Relaxed structures from a DFT study of the aqueous equilibrium [Ga(H2O)6]³⁺ + CH3S⁻ ⇌ [Ga(CH3S)(H2O)5]²⁺ + H2O; ligand, in any protonation state: methanethiolate

They can include metastable forms and fragments. Learned potentials proposed many of the starting structures.

A dissolved species (1 C, 1 Ga, 13 H, 5 O and 1 S atoms, charge +2, singlet), relaxed in B3LYP-D4 in a continuum of water:
21
pbc="F F F"
Ga 0.03 -0.104 0.3
C -1.352 2.434 -1.151
S -1.473 1.584 0.469
H -0.372 2.909 -1.279
H -1.536 1.739 -1.981
H -2.131 3.209 -1.158
O -0.669 -0.995 2.04
O 1.342 -1.71 0.274
O -1.143 -1.318 -0.906
O 1.562 0.74 1.389
O 1.06 0.475 -1.381
H 1.026 -2.526 0.701
H -2.101 -1.177 -0.81
H -1.296 -1.728 1.914
H 1.302 1.415 2.039
H 2.029 0.518 -1.304
H 2.165 0.126 1.845
H 0.866 -0.023 -2.195
H 1.684 -1.972 -0.599
H -0.997 -2.279 -0.871
H 0.005 -1.317 2.665

A dissolved species (1 C, 1 Ga, 11 H, 4 O and 1 S atoms, charge +2, singlet), relaxed in B3LYP-D4 in a continuum of water:
18
pbc="F F F"
Ga -0.063 0.256 -0.315
C -1.415 -0.387 2.522
S -1.689 0.75 1.108
H -1.468 -1.435 2.205
H -2.229 -0.181 3.23
H -0.454 -0.185 3.012
O -0.845 1.499 -1.782
O -0.144 -1.177 -1.674
O 1.589 1.324 -0.509
O 1.064 -1.073 0.775
H 0.39 -1.987 -1.587
H 1.811 -1.489 0.308
H 2.441 0.882 -0.341
H -0.279 1.717 -2.545
H 1.42 -0.757 1.625
H -0.141 -0.921 -2.614
H 1.717 1.93 -1.261
H -1.704 1.234 -2.156

A dissolved species (1 C, 1 Ga, 13 H, 5 O and 1 S atoms, charge +2, singlet), relaxed in B3LYP-D4 in a continuum of water:
21
pbc="F F F"
Ga 0.155 0.048 -0.25
C -1.655 1.782 1.809
S -0.472 2.111 0.448
H -2.538 1.241 1.447
H -1.181 1.215 2.621
H -1.969 2.762 2.195
O -1.047 -1.14 0.911
O 1.492 0.854 -1.62
O 1.664 -0.228 1.142
O 0.819 -1.764 -1.012
O -1.236 -0.178 -1.754
H 2.035 0.597 1.502
H 0.776 -2.526 -0.408
H -1.642 -1.746 0.436
H 2.434 0.769 -1.389
H -1.577 0.649 -2.137
H 1.713 -1.772 -1.397
H 2.419 -0.79 0.894
H -0.601 -1.666 1.597
H -0.996 -0.758 -2.498
H 1.407 0.541 -2.538

A dissolved species (1 C, 1 Ga, 11 H, 4 O and 1 S atoms, charge +2, singlet), relaxed in B3LYP-D4 in a continuum of water:
18
pbc="F F F"
Ga 0.268 0.285 -0.108
C -1.2 -2.217 -1.46
S 0.032 -0.943 -1.937
H -0.824 -2.847 -0.644
H -2.156 -1.76 -1.178
H -1.346 -2.839 -2.354
O -0.885 1.818 0.368
O 1.474 1.68 -1.055
O 1.79 0.059 1.135
O -0.837 -0.756 1.272
H -1.536 1.758 1.09
H 1.061 2.207 -1.762
H -0.94 -0.338 2.146
H 2.599 0.593 1.046
H -0.485 2.706 0.401
H 1.947 2.318 -0.49
H -0.567 -1.677 1.442
H 1.605 -0.047 2.086

A dissolved species with 12 outer waters (1 C, 1 Ga, 37 H, 17 O and 1 S atoms, charge +2, singlet), relaxed in B3LYP-D4 in a continuum of water:
57
pbc="F F F"
Ga -0.529 0.643 0.563
C -2.223 2.659 2.541
S -1.826 2.551 0.758
H -2.922 1.864 2.833
H -1.315 2.59 3.153
H -2.697 3.635 2.714
O -1.282 -0.333 2.206
O 0.27 1.377 -1.161
O 1.071 1.159 1.706
O 0.504 -1.025 0.253
O -1.975 -0.333 -0.648
H 1.132 2.036 2.183
H 0.203 -1.908 0.588
H -1.961 -1.009 1.961
H 1.014 2.033 -1.096
H -2.593 0.27 -1.091
H 1.263 -1.132 -0.385
H 1.938 1.027 1.238
H -0.586 -0.853 2.699
H -1.62 -0.963 -1.351
H 0.47 0.779 -1.932
O -1.057 -2.019 -2.459
H -1.734 -2.462 -3.027
H -0.461 -2.724 -2.115
O 0.571 4.658 0.648
H 0.271 5.563 0.474
H -0.241 4.086 0.615
O 0.447 -2.004 3.405
H 1.37 -1.708 3.393
H 0.38 -2.655 2.675
O 0.847 -3.763 -1.435
H 1.136 -4.527 -1.958
H 1.615 -3.163 -1.401
O 0.797 -0.237 -3.23
H 0.068 -0.904 -3.137
H 0.749 0.116 -4.13
O 3.33 0.945 0.207
H 3.141 1.805 -0.234
H 4.197 1.047 0.629
O -2.849 -2.298 1.136
H -2.88 -1.722 0.346
H -3.764 -2.551 1.329
O -0.301 -3.454 1.093
H -1.266 -3.291 1.024
H -0.005 -3.829 0.236
O 2.575 -1.25 -1.374
H 2.159 -0.866 -2.176
H 3.021 -0.497 -0.924
O -2.933 -3.24 -4.033
H -2.921 -2.922 -4.95
H -3.843 -3.083 -3.733
O 1.342 3.479 2.986
H 1.157 4.091 2.235
H 2.276 3.617 3.206
O 2.244 3.196 -0.922
H 2.501 3.645 -1.741
H 1.728 3.854 -0.391
